Relaxed structures: P63mc CdBr2(0001) [4H polytype] on F-43m BeTe(111)B

4 cells of CdBr2(0001) on 4 of BeTe(111)B, with [2-1-10] along [10-1]; the film is strained by +0.0% and +0.0% in the plane and +0.5% along its normal. The learned potential PET-MAD placed the film on the substrate, for up to three pairs of terminations. DFT then relaxed up to 6 Å on each side of the interface, with the rest of the substrate held and the rest of the film rigid, and the same atoms of each slab alone.

The interface (28 Be, 32 Br, 16 Cd and 28 Te atoms), relaxed in r2SCAN+rVV10:
104
Lattice="7.983 0 0 -3.9915 6.9135 0 0 0 60.48" pbc="T T F"
Te 0.004 0.136 7.741
Be 3.994 2.433 7.685
Te -1.877 3.388 7.739
Te 1.883 3.387 7.74
Be -2.108 5.694 7.685
Be 2.116 5.693 7.684
Te 0.005 6.91 7.799
Be -1.995 3.456 10.198
Be 2 3.457 10.198
Be -3.987 6.91 10.198
Be 0.004 6.913 10.297
Te 1.993 1.155 11.058
Te 5.999 1.155 11.059
Te 0.003 4.599 11.059
Te 3.996 4.608 11.051
Be 1.996 1.152 13.487
Be 5.987 1.152 13.487
Be 0 4.609 13.487
Be 3.991 4.609 13.487
Te 0 2.304 14.302
Te 3.991 2.304 14.302
Te -1.996 5.761 14.302
Te 1.996 5.761 14.302
Be 0 2.304 16.746
Be 3.991 2.304 16.746
Be -1.996 5.761 16.746
Be 1.996 5.761 16.746
Te 0 0 17.561
Te 3.991 0 17.561
Te -1.996 3.457 17.561
Te 1.996 3.457 17.561
Be 0 0 20.005
Be 3.991 0 20.005
Be -1.996 3.457 20.005
Be 1.996 3.457 20.005
Te 1.996 1.152 20.82
Te 5.987 1.152 20.82
Te 0 4.609 20.82
Te 3.991 4.609 20.82
Be 1.996 1.152 23.264
Be 5.987 1.152 23.264
Be 0 4.609 23.264
Be 3.991 4.609 23.264
Te 1.993 5.763 23.949
Te -0.003 2.306 24.119
Te 3.989 2.306 24.116
Te -1.999 5.762 24.116
Be 1.99 5.762 26.264
Be -0.114 2.367 26.592
Be 4.086 2.365 26.588
Be -2.003 5.644 26.588
Te 1.986 3.512 27.407
Te 0.032 6.891 27.404
Te 3.936 6.889 27.407
Te 5.974 3.461 27.551
Be 1.984 5.765 28.424
Br 1.981 5.767 30.735
Br -0.019 2.313 30.796
Br 3.984 2.314 30.795
Br -2.01 5.76 30.795
Cd 1.981 1.158 32.319
Cd 5.972 1.226 32.358
Cd -0.074 4.582 32.358
Cd 4.033 4.583 32.359
Br 1.978 3.495 33.879
Br 0.01 6.906 33.879
Br 3.948 6.907 33.88
Br 5.969 3.465 33.991
Br 1.976 1.166 37.059
Br 5.968 1.166 37.059
Br -0.02 4.623 37.059
Br 3.972 4.623 37.059
Cd -0.02 2.318 38.632
Cd 3.972 2.318 38.632
Cd -2.016 5.775 38.632
Cd 1.976 5.775 38.632
Br 3.972 0.014 40.203
Br 7.963 0.014 40.203
Br 1.976 3.47 40.203
Br 5.967 3.47 40.203
Br 1.974 1.164 43.396
Br 5.966 1.164 43.396
Br -0.021 4.62 43.396
Br 3.97 4.62 43.396
Cd 3.97 0.012 44.971
Cd 7.962 0.012 44.971
Cd 1.974 3.468 44.971
Cd 5.966 3.468 44.971
Br -0.021 2.316 46.542
Br 3.97 2.316 46.542
Br -2.017 5.773 46.542
Br 1.974 5.773 46.542
Br 1.979 1.164 49.683
Br 5.97 1.164 49.683
Br -0.017 4.62 49.683
Br 3.975 4.62 49.683
Cd -0.016 2.316 51.244
Cd 3.975 2.316 51.244
Cd -2.012 5.773 51.244
Cd 1.98 5.773 51.244
Br 3.974 0.011 52.808
Br 7.966 0.011 52.808
Br 1.978 3.467 52.808
Br 5.97 3.467 52.808

The strained slab of P63mc CdBr2(0001) [4H polytype] alone (32 Br and 16 Cd atoms), relaxed in r2SCAN+rVV10:
48
Lattice="7.983 0 0 -3.9915 6.9135 0 0 0 35.84" pbc="T T F"
Br -0.013 2.329 6.91
Br 3.978 2.329 6.91
Br -2.009 5.787 6.913
Br 1.979 5.783 6.911
Cd 1.984 1.179 8.474
Cd 5.975 1.178 8.474
Cd -0.014 4.633 8.476
Cd 3.98 4.633 8.475
Br -0.012 0.026 10.036
Br 3.977 0.025 10.036
Br -2.01 3.481 10.039
Br 1.982 3.482 10.038
Br 1.977 1.176 13.18
Br 5.969 1.176 13.18
Br -0.019 4.632 13.18
Br 3.973 4.632 13.18
Cd -0.019 2.328 14.753
Cd 3.973 2.328 14.753
Cd -2.015 5.785 14.753
Cd 1.977 5.785 14.753
Br 3.973 0.023 16.324
Br 7.964 0.023 16.324
Br 1.977 3.48 16.324
Br 5.968 3.48 16.324
Br 1.975 1.173 19.518
Br 5.967 1.173 19.518
Br -0.02 4.63 19.518
Br 3.971 4.63 19.518
Cd 3.971 0.021 21.093
Cd 7.963 0.021 21.093
Cd 1.975 3.478 21.093
Cd 5.967 3.478 21.093
Br -0.02 2.326 22.664
Br 3.971 2.326 22.664
Br -2.016 5.782 22.664
Br 1.975 5.782 22.664
Br 1.98 1.173 25.804
Br 5.971 1.173 25.804
Br -0.016 4.63 25.804
Br 3.976 4.63 25.804
Cd -0.015 2.325 27.366
Cd 3.976 2.325 27.366
Cd -2.011 5.782 27.366
Cd 1.981 5.782 27.366
Br 3.975 0.02 28.93
Br 7.966 0.02 28.93
Br 1.979 3.477 28.93
Br 5.971 3.477 28.93

The interface (28 Be, 32 Br, 16 Cd and 28 Te atoms), relaxed in r2SCAN+rVV10:
104
Lattice="7.983 0 0 -3.9915 6.9135 0 0 0 61.44" pbc="T T F"
Te 5.963 3.17 6.529
Be 5.987 3.401 8.738
Be 1.998 3.535 9.576
Be 0.058 6.884 9.594
Be 3.943 6.885 9.592
Te 2.001 1.167 9.778
Te -0.06 4.577 9.837
Te 4.057 4.577 9.844
Te 5.992 1.202 9.906
Be -0.003 4.609 12.35
Be 1.995 1.154 12.37
Be 5.987 1.15 12.38
Be 3.993 4.609 12.352
Te 0 2.304 13.142
Te 3.991 2.304 13.142
Te -1.996 5.761 13.142
Te 1.996 5.761 13.142
Be 0 2.304 15.587
Be 3.991 2.304 15.587
Be -1.996 5.761 15.587
Be 1.996 5.761 15.587
Te 0 0 16.401
Te 3.991 0 16.401
Te -1.996 3.457 16.401
Te 1.996 3.457 16.401
Be 0 0 18.846
Be 3.991 0 18.846
Be -1.996 3.457 18.846
Be 1.996 3.457 18.846
Te 1.996 1.152 19.66
Te 5.987 1.152 19.66
Te 0 4.609 19.66
Te 3.991 4.609 19.66
Be 1.996 1.152 22.105
Be 5.987 1.152 22.105
Be 0 4.609 22.105
Be 3.991 4.609 22.105
Te 0 2.304 22.919
Te 3.991 2.304 22.919
Te -1.996 5.761 22.919
Te 1.996 5.761 22.919
Be -0.001 2.283 25.365
Be 3.989 2.305 25.358
Be -2.018 5.774 25.365
Be 2.014 5.773 25.365
Te 7.978 0.002 26.159
Te -1.984 3.468 26.177
Te 1.975 3.469 26.179
Te -0.004 6.896 26.178
Be 3.983 0.549 28.52
Be 2.466 3.183 28.521
Be 5.506 3.186 28.518
Be 7.977 0.003 28.58
Te 1.951 1.137 29.569
Te 6.014 1.135 29.572
Te 3.982 4.653 29.566
Br -0.009 2.333 32.916
Br 3.984 2.32 32.916
Br -1.993 5.769 32.913
Br 1.977 5.769 32.911
Cd 1.99 1.17 34.465
Cd 5.973 1.168 34.465
Cd -0.009 4.627 34.5
Cd 3.981 4.623 34.464
Br 3.979 0.023 36.042
Br 7.972 0.018 36.02
Br 1.989 3.471 36.039
Br 5.971 3.471 36.037
Br -0.011 2.322 39.179
Br 3.981 2.322 39.179
Br -2.006 5.779 39.179
Br 1.985 5.779 39.179
Cd -0.011 0.018 40.752
Cd 3.981 0.018 40.752
Cd -2.007 3.474 40.752
Cd 1.985 3.474 40.752
Br 1.985 1.17 42.323
Br 5.976 1.17 42.323
Br -0.011 4.627 42.323
Br 3.98 4.627 42.323
Br -0.012 2.32 45.517
Br 3.979 2.32 45.517
Br -2.008 5.777 45.517
Br 1.983 5.777 45.517
Cd 1.983 1.168 47.092
Cd 5.975 1.168 47.092
Cd -0.013 4.624 47.092
Cd 3.979 4.624 47.092
Br 3.979 0.015 48.663
Br 7.971 0.015 48.663
Br 1.983 3.472 48.663
Br 5.975 3.472 48.663
Br -0.008 2.32 51.803
Br 3.983 2.32 51.803
Br -2.004 5.777 51.803
Br 1.988 5.777 51.803
Cd -0.007 0.015 53.365
Cd 3.984 0.015 53.365
Cd -2.003 3.472 53.365
Cd 1.988 3.472 53.365
Br 1.987 1.167 54.929
Br 5.979 1.167 54.929
Br -0.009 4.623 54.929
Br 3.983 4.623 54.929
